Relaxed point defects in ScCrB2O6 (R-3)

Each is one defect in a periodic cell, named by the atoms that it adds and removes. Nearby atoms may have rearranged, and its site needn't be the most stable one. Unless it was free, the lattice is the bulk crystal's, which may come from another functional.

One O vacancy (B26Cr13O77Sc13, net moment 41 μB), relaxed in r2SCAN+U:
129
Lattice="-2.3346 9.4353 4.9478 9.3385 -2.6958 4.9478 7.0039 6.7395 -4.9478" pbc="T T T"
O 7.48 5.352 -3.299
Cr 9.591 5.365 -2.494
Cr 6.995 9.428 -2.482
Cr 4.593 5.395 -2.449
B 7.308 5.961 -1.959
O 8.351 6.64 -1.456
B 4.646 2.702 -1.313
O 3.996 3.913 -1.284
O 6.207 5.575 -1.286
B 4.652 10.76 -1.281
O 8.663 3.886 -1.171
O 3.697 6.714 -1.239
B 11.746 6.779 -1.216
O 8.609 9.585 -1.244
O 6.018 10.706 -1.236
O 11.082 5.61 -1.054
Sc 9.282 8.011 -0.055
Sc 11.644 4.022 0.032
Sc 2.313 4.059 0.016
Sc 6.971 12.118 -0.001
Sc 6.987 4.015 0.075
Sc 4.517 8.089 0.128
O 3.009 0.176 1.155
O 0.962 1.392 1.215
B 2.339 1.361 1.246
O 0.655 4.286 1.157
O 7.574 8.209 1.198
O 8.012 13.457 1.197
B 6.983 1.346 1.336
O 5.612 1.412 1.291
O 10.261 1.406 1.284
O 3.041 2.549 1.305
O 7.715 2.514 1.33
O 12.366 2.508 1.324
O 5.28 4.198 1.311
O 9.971 4.193 1.341
B 4.632 5.408 1.338
O 7.943 5.449 1.291
B 9.32 5.4 1.346
O 12.601 5.423 1.344
B 13.97 5.414 1.347
O 3.262 5.475 1.307
O 5.362 6.579 1.305
O 10.028 6.577 1.332
O 14.695 6.571 1.274
O 0.69 6.652 1.34
O 2.932 8.246 1.345
O 12.304 8.205 1.295
B 6.965 9.439 1.287
O 10.261 9.449 1.267
B 11.636 9.41 1.312
B 2.292 9.477 1.344
O 5.584 9.5 1.281
O 3.046 10.621 1.293
O 7.695 10.599 1.295
O 10.034 12.236 1.293
O 5.287 12.378 1.327
O 3.187 13.513 1.316
O 14.642 4.206 1.367
B 4.533 13.497 1.43
Cr 4.644 2.702 2.49
Cr 9.328 2.711 2.494
Cr 2.289 6.74 2.52
Cr 6.982 6.749 2.461
Cr 11.652 6.738 2.482
Cr 4.652 10.803 2.492
Cr 9.317 10.774 2.458
O 8.602 -1.142 3.647
B 9.33 0.033 3.621
O 10.701 -0.02 3.64
O 8.676 1.234 3.649
B 6.992 4.059 3.643
B 4.652 8.086 3.638
B 9.309 8.09 3.616
O 4.017 9.309 3.635
O 8.658 9.3 3.631
O 1.589 10.969 3.646
O 8.353 12.079 3.648
O 6.115 0.034 3.658
O 4.027 1.222 3.674
O 6.253 2.904 3.679
O 10.934 2.904 3.663
B 2.313 4.022 3.656
O 3.691 4.009 3.664
O 8.367 4.005 3.685
B 11.651 4.069 3.659
O 1.647 5.233 3.659
O 6.355 5.281 3.656
O 11.013 5.285 3.707
O 3.911 6.927 3.693
O 8.578 6.927 3.652
O 13.271 6.884 3.686
O 6.027 8.036 3.655
O 10.684 8.043 3.66
B -0.041 8.111 3.666
O 1.333 8.059 3.665
O -0.698 9.321 3.662
O 13.334 9.277 3.686
O 6.252 10.941 3.662
O 10.913 10.972 3.668
O 3.69 12.092 3.673
B 6.971 12.123 3.676
B 11.649 12.137 3.657
O 13.026 12.074 3.71
O 11.027 13.36 3.698
O -0.79 6.955 3.755
Sc 9.275 -2.601 4.917
Sc 2.341 9.442 4.945
Sc 6.982 9.431 4.945
Sc 11.617 9.428 4.927
Sc 7.026 1.389 4.98
Sc 4.682 5.366 4.956
Sc 9.298 5.42 4.966
B 9.335 2.762 6.242
B 2.37 6.7 6.227
O 10.266 6.821 6.239
O 7.707 7.905 6.237
O 5.291 9.566 6.226
O 9.94 9.563 6.223
O 7.953 2.782 6.278
O 5.37 3.84 6.26
O 7.612 5.522 6.261
B 6.973 6.741 6.28
O 5.6 6.788 6.256
O 3.051 7.899 6.262
B 9.3 10.78 6.272
Cr 4.65 8.102 7.433
Cr 9.307 8.102 7.43
Cr 6.972 4.041 7.458
